Relaxed point defects in WP6O9 (P63/mmc)

Each is one defect in a periodic cell, named by the atoms that it adds and removes. Nearby atoms may have rearranged, and its site needn't be the most stable one. Unless it was free, the lattice is the bulk crystal's, which may come from another functional.

P in place of one O atom (O53P37W6, charge -2, atomic moments summing to 0.5 μB), loosely relaxed in r2SCAN:
96
Lattice="9.4913 5.4798 0 0 10.9596 0 0 0 12.0125" pbc="T T T"
O 8.36 8.645 0.82
O 7.476 13.939 1.009
P 9.378 7.433 1.312
O 4.413 8.431 1.326
O 3.164 10.59 1.326
O 0.01 5.236 1.439
P 3.167 7.392 1.426
O 1.917 8.425 1.36
P 1.64 10.028 1.418
P 4.683 10.028 1.421
P 8.007 10.073 1.398
P 6.341 12.901 1.408
O 5.034 2.911 1.459
O 1.201 2.975 1.524
P 4.808 4.523 1.461
P 1.502 4.562 1.466
O 6.32 5.09 1.477
P 7.879 15.507 1.505
O 4.44 4.717 3.003
O 1.84 4.82 3.003
P 8.346 6.761 3
O 3.202 7.113 3.003
O 7.784 9.841 3.001
O 1.375 10.213 3.001
O 4.947 10.193 3.002
O 6.567 12.635 3.004
O 8.101 14.904 3.008
O 5.033 2.91 4.548
O 1.202 2.975 4.483
P 4.808 4.522 4.545
P 1.502 4.561 4.54
O 6.322 5.085 4.53
P 7.879 15.496 4.512
O 0.01 5.235 4.566
P 3.167 7.391 4.58
O 1.916 8.425 4.645
P 1.639 10.027 4.585
P 4.682 10.027 4.583
P 8.007 10.073 4.606
P 6.337 12.896 4.6
P 9.376 7.432 4.688
O 4.414 8.43 4.677
O 3.162 10.589 4.679
O 7.474 13.933 5.003
O 8.359 8.643 5.182
W 3.159 5.483 6.014
W 6.31 10.977 6.007
W 0.023 10.946 6.068
O 1.923 2.558 7.221
O 6.306 5.856 7.226
O 4.415 2.561 7.268
O 1.268 8 7.312
O 5.055 8.021 7.311
O 9.49 11.325 7.28
P 1.62 0.954 7.431
P 3.159 3.574 7.408
P 1.514 6.413 7.418
P 4.798 6.422 7.411
P 7.823 6.392 7.448
P 0.031 9.061 7.443
P 6.302 9.058 7.449
O 3.159 11.351 7.426
P 4.679 11.921 7.433
P 7.976 11.898 7.449
O 7.534 7.992 7.535
O 8.269 13.481 7.529
O 1.338 0.989 9.008
O 3.143 3.79 9.008
O 7.989 6.07 9.008
O 1.733 6.246 9.009
O 4.62 6.259 9.008
O 0.173 9.391 9.009
O 6.159 9.41 9.01
O 7.754 11.578 9.009
O 4.989 11.894 9.008
O 7.533 7.993 10.482
O 8.27 13.481 10.489
P 1.618 0.953 10.586
P 3.156 3.573 10.608
P 1.515 6.412 10.6
P 4.798 6.422 10.606
P 7.824 6.392 10.569
P 0.031 9.061 10.575
P 6.302 9.059 10.571
O 3.158 11.351 10.59
P 4.677 11.922 10.583
P 7.977 11.897 10.568
O 4.413 2.561 10.75
O 0 5.846 10.738
O 1.268 7.999 10.706
O 5.055 8.021 10.708
O 1.921 2.556 10.795
O 6.306 5.856 10.79
W 3.162 5.483 12.006
W 0.019 10.944 11.951
W 6.309 10.988 12.01

O in place of one W atom (O55P36W5, charge -2), loosely relaxed in r2SCAN:
96
Lattice="9.4913 5.4798 0 0 10.9596 0 0 0 12.0125" pbc="T T T"
O 0.818 10.481 0.732
O 5.587 3.23 1.075
O 9.486 9.988 1.075
O 4.436 8.4 1.221
P 4.885 4.608 1.415
P 7.72 5.154 1.407
P 8.888 7.175 1.407
P 3.245 7.329 1.433
P 7.941 9.906 1.415
P 4.766 9.969 1.431
P 1.646 4.299 1.455
O 1.972 8.376 1.523
O 3.221 10.545 1.515
P 6.591 12.863 1.456
O 1.93 2.86 1.644
O 6.135 5.627 1.631
O 7.686 8.313 1.629
P 1.8 9.919 1.638
O 7.98 13.337 1.645
O 4.467 4.399 2.983
O 8.104 4.768 2.96
O 1.522 4.954 3.001
O 9.413 7.038 2.961
O 3.403 7.059 3.015
O 5.073 9.967 3.015
O 7.913 10.37 2.983
O 5.962 12.646 3.003
O 1.33 10.196 3.081
O 1.214 2.963 4.541
P 7.813 4.544 4.487
P 1.471 4.572 4.536
P 9.462 7.401 4.488
P 6.267 12.877 4.538
O 7.532 13.906 4.541
P 4.779 4.503 4.556
O 6.284 5.114 4.574
P 3.211 7.363 4.585
O 1.956 8.397 4.573
O 8.204 8.44 4.577
P 1.673 9.995 4.628
P 4.722 9.982 4.587
P 7.979 10.049 4.557
O 3.198 10.549 4.58
O 4.432 8.403 4.795
O 5.071 2.957 4.891
O 9.465 10.57 4.889
W 3.152 5.487 5.99
W 9.487 5.482 5.972
W 6.322 10.962 5.993
O 1.223 8.012 7.126
O 3.164 11.372 7.139
O 1.915 2.565 7.218
O 8.225 13.5 7.218
P 1.65 0.964 7.327
O 6.322 5.869 7.264
O 7.569 8.03 7.268
P 9.481 14.527 7.325
P 3.154 3.588 7.42
P 1.51 6.45 7.438
P 4.797 6.429 7.413
P 7.832 6.438 7.365
O 5.071 8.032 7.393
P 6.322 9.072 7.414
P 4.664 11.905 7.438
P 7.959 11.915 7.42
O 4.408 2.555 7.476
O 9.481 11.344 7.477
O 8.1 6.28 8.95
O 0.052 9.214 8.907
O 1.524 11.792 8.909
O 3.03 3.94 8.975
O 4.561 6.203 8.97
O 1.803 6.52 9.013
O 6.397 9.39 8.97
O 4.754 11.622 9.014
O 7.595 11.845 8.975
P 1.578 1.035 10.523
P 7.796 6.459 10.539
O 5.048 8.045 10.541
P 9.386 14.556 10.521
O 4.357 2.561 10.575
P 3.127 3.619 10.557
P 4.753 6.442 10.561
P 1.492 6.499 10.613
P 6.289 9.103 10.561
O 9.453 11.387 10.575
P 4.611 11.899 10.613
P 7.922 11.924 10.556
O 1.849 2.632 10.651
O 6.29 5.877 10.665
O 7.547 8.055 10.662
O 8.138 13.524 10.651
O 1.163 8.078 10.835
O 3.077 11.395 10.827
W 3.159 5.529 11.978
W 6.289 10.943 11.973

O in place of one W atom (O55P36W5, charge -6), relaxed in r2SCAN:
96
Lattice="9.4913 5.4798 0 0 10.9596 0 0 0 12.0125" pbc="T T T"
W 3.167 5.47 0.017
W 6.337 10.966 0.019
O 0.72 10.564 0.845
O 5.594 3.25 1.122
O 9.476 9.972 1.117
P 3.204 7.315 1.347
O 1.925 8.406 1.297
O 4.404 8.417 1.282
P 1.668 4.273 1.423
P 4.861 4.63 1.381
P 7.701 5.192 1.407
P 8.847 7.18 1.406
P 7.915 9.919 1.382
P 4.768 10.004 1.36
O 3.183 10.58 1.363
P 6.627 12.861 1.425
O 1.882 2.815 1.624
O 6.143 5.655 1.63
O 7.668 8.298 1.638
P 1.794 9.925 1.581
O 7.997 13.406 1.625
O 4.475 4.504 3.003
O 8.091 4.777 2.988
O 1.572 4.888 3.008
O 9.408 7.039 2.986
O 3.154 7.143 2.993
O 4.939 10.116 2.997
O 7.843 10.322 3.002
O 6.047 12.631 3.008
O 1.465 10.061 3.092
P 1.485 4.561 4.538
P 7.824 4.561 4.52
P 9.454 7.382 4.518
P 6.282 12.873 4.538
O 1.215 2.943 4.587
P 4.77 4.525 4.564
O 6.29 5.126 4.638
P 3.182 7.359 4.567
O 8.197 8.428 4.63
P 4.714 10 4.565
P 7.96 10.047 4.563
O 7.548 13.917 4.588
O 4.429 8.4 4.651
P 1.663 9.995 4.687
O 3.186 10.562 4.733
O 5.079 2.966 4.801
O 1.942 8.4 4.787
O 9.464 10.555 4.808
W 3.142 5.485 5.994
W 0.005 10.958 5.986
W 6.311 10.976 5.995
O 5.075 8.03 7.141
O 4.369 2.583 7.187
O 9.435 11.363 7.19
O 1.884 2.579 7.305
O 8.199 13.519 7.305
P 1.63 0.97 7.437
P 3.148 3.594 7.438
O 6.294 5.88 7.364
P 4.762 6.47 7.445
O 1.208 7.992 7.418
O 7.546 8.048 7.362
P 6.269 9.08 7.444
O 3.172 11.391 7.403
P 7.95 11.917 7.439
P 9.467 14.542 7.439
P 1.467 6.378 7.459
P 7.814 6.448 7.474
P 4.698 11.975 7.457
O 1.297 0.855 8.955
O 3.266 3.765 9.019
O 1.54 5.988 8.982
O 8.106 6.282 8.986
O 4.438 6.524 8.97
O 6.061 9.334 8.97
O 7.859 11.733 9.02
O 5.06 12.101 8.983
O 9.394 14.895 8.954
O 1.942 8.084 10.277
O 3.454 10.713 10.305
O 6.089 5.25 10.382
O 7.989 8.545 10.382
O 1.455 2.832 10.462
P 1.685 6.653 10.544
O 7.771 13.766 10.469
P 1.203 1.171 10.58
P 2.952 3.486 10.619
P 8.403 6.107 10.607
P 4.968 6.225 10.585
P 6.585 9.027 10.586
P 4.568 11.655 10.552
P 7.951 12.141 10.622
P 9.082 14.816 10.581
O 5.616 7.719 10.848
O 3.879 2.242 10.912
O 0.001 6.48 10.91

O in place of one P atom (O55P35W6, charge +1), loosely relaxed in r2SCAN:
96
Lattice="9.4913 5.4798 0 0 10.9596 0 0 0 12.0125" pbc="T T T"
W 0.004 0.167 0.113
O 0 4.361 1.09
O 0.003 1.442 1.215
O 1.919 8.433 1.216
O 7.572 13.914 1.215
O 5.08 2.937 1.282
O 4.41 8.42 1.288
P 4.751 4.505 1.415
O 6.286 5.106 1.388
P 3.185 7.375 1.393
P 4.738 9.989 1.414
O 3.201 10.587 1.387
P 6.307 12.854 1.391
P 1.587 4.247 1.469
P 7.748 4.509 1.46
P 7.905 9.726 1.471
P 1.741 9.987 1.462
O 2.027 2.856 1.728
O 7.468 8.335 1.731
O 4.444 4.652 2.982
O 1.5 4.981 3.004
O 3.144 7.18 2.983
O 1.387 10.06 2.995
O 5.043 10.141 2.982
O 7.993 10.462 3.004
O 6.347 12.664 2.983
O 8.106 15.541 2.992
O 9.489 6.497 3.89
P 1.484 4.711 4.539
P 8.009 10.192 4.539
O 1.247 3.084 4.637
P 4.745 4.525 4.55
P 7.755 4.501 4.556
O 6.28 5.101 4.576
P 3.221 7.386 4.57
O 8.243 8.565 4.641
P 1.735 9.98 4.559
P 4.745 10.005 4.551
O 3.209 10.582 4.584
P 6.271 12.868 4.57
O 5.03 2.938 4.667
O 1.965 8.421 4.746
O 4.463 8.417 4.66
O 7.528 13.902 4.743
P 0 2.167 4.864
O 0.001 5.22 4.919
W 0.002 0.045 5.938
W 3.181 5.523 5.999
W 6.31 11.001 5.992
O 1.911 2.559 7.29
O 4.408 2.572 7.338
O 6.33 5.875 7.27
O 7.582 8.041 7.289
O 1.244 8.063 7.336
O 5.085 8.052 7.337
O 3.163 11.354 7.276
O 8.247 13.542 7.333
P 1.683 0.975 7.368
P 3.168 3.607 7.419
O 0 5.901 7.427
P 1.526 6.438 7.435
P 4.798 6.453 7.424
P 7.81 6.456 7.369
P 0 9.051 7.431
P 6.324 9.088 7.419
P 4.695 11.933 7.426
P 7.965 11.917 7.434
O 3.108 3.877 8.993
O 1.834 6.314 8.993
O 4.603 6.274 8.993
O 8.097 6.282 8.965
O 6.381 9.356 8.994
O 1.39 11.761 8.964
O 4.893 11.755 8.994
O 7.658 11.793 8.993
O 9.489 14.919 8.986
P 1.718 1.007 10.504
P 7.772 6.488 10.506
P 0 8.959 10.507
O 4.395 2.557 10.647
P 3.178 3.607 10.578
O 0 5.877 10.612
P 1.537 6.387 10.571
P 4.76 6.434 10.595
O 1.262 8.033 10.624
O 5.094 8.036 10.647
P 6.31 9.086 10.577
P 4.73 11.915 10.595
P 7.955 11.867 10.571
O 8.231 13.51 10.625
O 1.887 2.562 10.679
O 6.335 5.865 10.679
O 7.603 8.043 10.682
O 3.156 11.344 10.675
W 3.165 5.503 11.97
W 6.325 10.979 11.969

O in place of one P atom (O55P35W6, charge +3), loosely relaxed in r2SCAN:
96
Lattice="9.4913 5.4798 0 0 10.9596 0 0 0 12.0125" pbc="T T T"
W 9.419 5.664 0.147
O 7.766 9.281 0.638
O 8.843 6.812 1.245
O 7.549 13.838 1.186
O 4.45 8.4 1.287
O 1.948 8.452 1.266
O 3.232 10.593 1.323
P 4.779 4.519 1.433
O 6.331 5.058 1.359
P 3.203 7.379 1.415
P 4.741 9.969 1.437
P 6.278 12.844 1.42
O 5.054 13.867 1.371
P 7.777 15.385 1.442
O 1.102 3.098 1.45
P 1.508 4.51 1.481
O 0.056 5.492 1.517
P 1.759 10.01 1.479
P 8.099 10.432 1.566
O 4.523 4.702 2.99
O 1.855 4.881 3.048
O 3.193 7.168 2.99
O 7.808 9.965 3.043
O 4.992 10.129 3
O 1.442 10.164 3.006
O 6.419 12.551 2.98
O 8.124 15.425 2.98
O 9.33 6.496 3.919
O 1.268 3.032 4.58
P 4.785 4.508 4.556
P 1.548 4.654 4.551
O 6.329 5.06 4.601
P 3.222 7.371 4.579
P 1.741 9.978 4.585
P 4.738 9.98 4.582
P 8.026 10.111 4.632
P 6.282 12.831 4.582
O 5.049 13.865 4.592
P 7.788 15.393 4.55
O 0.023 5.222 4.678
O 1.962 8.408 4.704
O 4.466 8.397 4.684
O 3.221 10.566 4.672
O 7.543 13.841 4.76
P 0.057 2.112 4.931
O 8.304 8.55 4.935
W 3.188 5.481 6.011
W 0.012 10.963 5.96
W 6.332 10.969 6.001
O 1.928 2.527 7.3
O 6.338 5.826 7.259
O 0.017 5.86 7.338
O 1.27 8.023 7.333
O 5.092 7.995 7.29
O 4.427 13.494 7.31
P 3.188 3.575 7.429
P 1.54 6.405 7.431
P 4.818 6.401 7.404
P 7.82 6.4 7.37
O 7.573 7.994 7.433
P 6.317 9.032 7.377
O 3.178 11.319 7.373
P 1.692 11.907 7.416
P 4.702 11.909 7.428
P 7.992 11.889 7.426
O 8.269 13.513 7.374
P 0.031 9.013 7.46
O 6.214 9.407 8.941
O 1.369 0.812 9.009
O 3.17 3.805 9.02
O 8.103 6.127 8.962
O 4.611 6.23 8.98
O 1.8 6.278 9.005
O 0.063 9.39 9.016
O 7.719 11.715 8.996
O 4.954 11.8 9.028
P 6.26 8.993 10.45
P 1.715 1.015 10.539
P 7.765 6.431 10.465
O 7.542 8.009 10.477
P 0.005 8.941 10.538
P 3.18 3.616 10.607
P 1.547 6.376 10.581
P 4.76 6.378 10.568
O 5.045 7.997 10.624
P 7.998 11.833 10.561
P 4.695 11.963 10.575
O 8.243 13.467 10.625
O 1.916 2.555 10.723
O 0.025 5.828 10.667
O 6.323 5.842 10.699
O 1.262 8.004 10.687
O 3.176 11.345 10.668
O 4.432 13.517 10.752
W 3.183 5.482 11.99
W 6.374 10.915 12.001

O in place of one P atom (O55P35W6, charge -1), loosely relaxed in r2SCAN:
96
Lattice="9.4913 5.4798 0 0 10.9596 0 0 0 12.0125" pbc="T T T"
W 0.001 0.19 0.061
O 0.001 1.761 0.642
O 0 4.38 1.13
O 1.898 8.472 1.217
O 7.594 13.954 1.212
O 5.112 2.962 1.356
O 6.305 5.143 1.41
P 3.15 7.394 1.415
O 4.38 8.444 1.362
O 3.185 10.623 1.408
P 6.344 12.874 1.412
P 1.596 4.23 1.475
P 4.771 4.535 1.45
P 7.77 4.549 1.508
P 7.896 9.711 1.475
P 1.722 10.027 1.509
P 4.719 10.017 1.452
O 2.081 2.835 1.598
O 7.41 8.317 1.596
O 4.48 4.713 3.012
O 1.543 4.858 3.027
O 3.054 7.17 2.996
O 1.383 10.066 3.031
O 5.011 10.199 3.014
O 7.948 10.338 3.026
O 6.441 12.655 2.994
O 8.109 15.541 3.031
O 9.488 7.007 3.065
P 9.49 7.387 4.48
O 5.071 2.942 4.634
P 1.474 4.548 4.571
P 4.791 4.539 4.584
P 7.83 4.545 4.632
O 6.317 5.113 4.638
P 3.161 7.399 4.589
O 4.419 8.424 4.63
P 1.661 10.026 4.632
P 4.7 10.02 4.587
P 8.016 10.027 4.57
O 3.174 10.593 4.639
P 6.331 12.879 4.588
O 1.258 2.981 4.719
O 8.231 8.46 4.721
O 1.928 8.439 4.774
O 7.563 13.919 4.778
O -0.001 5.127 4.897
W 3.178 5.501 6.012
W 6.318 10.987 6.012
W 9.488 16.428 6.035
O 4.414 2.573 7.294
O 6.32 5.883 7.31
O 5.078 8.052 7.294
O 3.172 11.363 7.311
P 1.662 0.961 7.395
O 1.918 2.559 7.401
P 3.174 3.598 7.434
O 0.001 5.866 7.403
P 1.517 6.428 7.438
P 7.829 6.442 7.396
P 4.79 6.453 7.422
O 1.246 8.024 7.373
O 7.574 8.041 7.4
P 0 9.073 7.362
P 6.317 9.079 7.432
P 4.702 11.933 7.421
P 7.975 11.907 7.44
O 8.244 13.503 7.384
O 3.224 3.893 9.015
O 1.798 6.247 9.013
O 8.09 6.227 8.993
O 4.582 6.355 9.01
O 0.004 9.394 8.982
O 6.265 9.371 9.014
O 1.399 11.708 8.993
O 7.693 11.718 9.014
O 4.912 11.837 9.009
P 7.761 6.471 10.512
P -0.001 8.957 10.47
P 1.73 11.95 10.51
O 1.909 2.559 10.62
P 3.192 3.609 10.594
P 1.534 6.38 10.587
P 4.744 6.447 10.613
O 1.26 8.017 10.629
O 7.582 8.039 10.621
P 6.298 9.088 10.593
P 4.748 11.929 10.612
P 7.957 11.858 10.587
O 8.231 13.494 10.622
O 4.408 2.567 10.73
O 0 5.869 10.685
O 6.312 5.869 10.692
O 5.083 8.045 10.731
O 3.181 11.348 10.689
W 3.169 5.512 11.998
W 6.314 10.988 11.996

O in place of one P atom (O55P35W6, charge -3, atomic moments summing to 1.4 μB), loosely relaxed in r2SCAN:
96
Lattice="9.4913 5.4798 0 0 10.9596 0 0 0 12.0125" pbc="T T T"
O 9.489 7.231 0.594
O 0.001 4.373 1.157
O 5.104 2.962 1.325
O 4.387 8.44 1.331
O 1.909 8.454 1.251
O 7.585 13.933 1.271
P 4.791 4.542 1.429
P 7.831 4.571 1.445
O 6.312 5.123 1.383
P 3.145 7.404 1.406
P 1.66 10.049 1.447
P 4.7 10.021 1.434
O 3.179 10.603 1.408
P 6.345 12.884 1.407
P 1.601 4.227 1.485
P 7.892 9.709 1.491
O 2.119 2.852 1.659
O 7.376 8.337 1.678
O 4.496 4.692 3.009
O 1.534 4.891 3.04
O 3.114 7.162 3.002
O 1.368 10.056 3.017
O 5.012 10.168 3.009
O 7.964 10.387 3.038
O 6.36 12.634 3.002
O 8.108 15.568 3.016
O 0.017 1.541 3.062
P 0.003 1.91 4.474
P 4.796 4.549 4.581
P 7.845 4.548 4.592
P 1.477 4.562 4.577
O 6.322 5.112 4.64
P 3.166 7.4 4.587
P 1.645 10.026 4.591
P 4.697 10.028 4.577
P 8.016 10.045 4.574
O 3.169 10.591 4.618
P 6.325 12.879 4.585
O 1.26 2.998 4.727
O 5.072 2.952 4.673
O 4.42 8.431 4.666
O 8.233 8.479 4.709
O 7.564 13.912 4.738
O 1.93 8.434 4.76
O 0.001 5.134 4.921
W 0 0.003 6.035
W 3.177 5.509 6.02
W 6.314 10.988 6.019
O 4.417 2.576 7.317
O 6.319 5.89 7.301
O 5.077 8.057 7.315
O 3.172 11.368 7.281
P 1.654 0.958 7.407
O 1.919 2.564 7.38
P 3.17 3.602 7.44
P 7.839 6.44 7.406
P 4.793 6.453 7.428
O 1.25 8.023 7.377
O 7.573 8.045 7.356
P 6.324 9.083 7.436
O 9.49 11.348 7.418
P 4.697 11.93 7.426
P 7.971 11.913 7.449
O 8.239 13.502 7.367
P 9.489 14.565 7.414
P 1.518 6.433 7.452
O 3.204 3.896 9.015
O 1.809 6.234 9.011
O 4.574 6.339 9.006
O 8.078 6.269 8.985
O 6.301 9.365 9.015
O 1.43 11.72 8.985
O 7.678 11.722 9.01
O 4.9 11.805 9.006
O 9.481 14.855 8.996
P 1.693 11.916 10.55
O 1.914 2.55 10.629
P 3.171 3.593 10.603
P 1.523 6.409 10.592
P 4.76 6.439 10.619
P 7.798 6.439 10.55
O 1.254 8.005 10.615
P 6.32 9.073 10.605
P 4.728 11.917 10.621
P 7.966 11.889 10.593
O 8.235 13.484 10.626
P 9.489 14.52 10.566
O 4.411 2.566 10.705
O 6.307 5.866 10.675
O 5.079 8.047 10.707
O 7.574 8.031 10.651
O 3.183 11.346 10.696
O 9.49 11.33 10.667
W 0 0.02 11.962
W 3.165 5.517 11.986
W 6.325 10.996 11.987
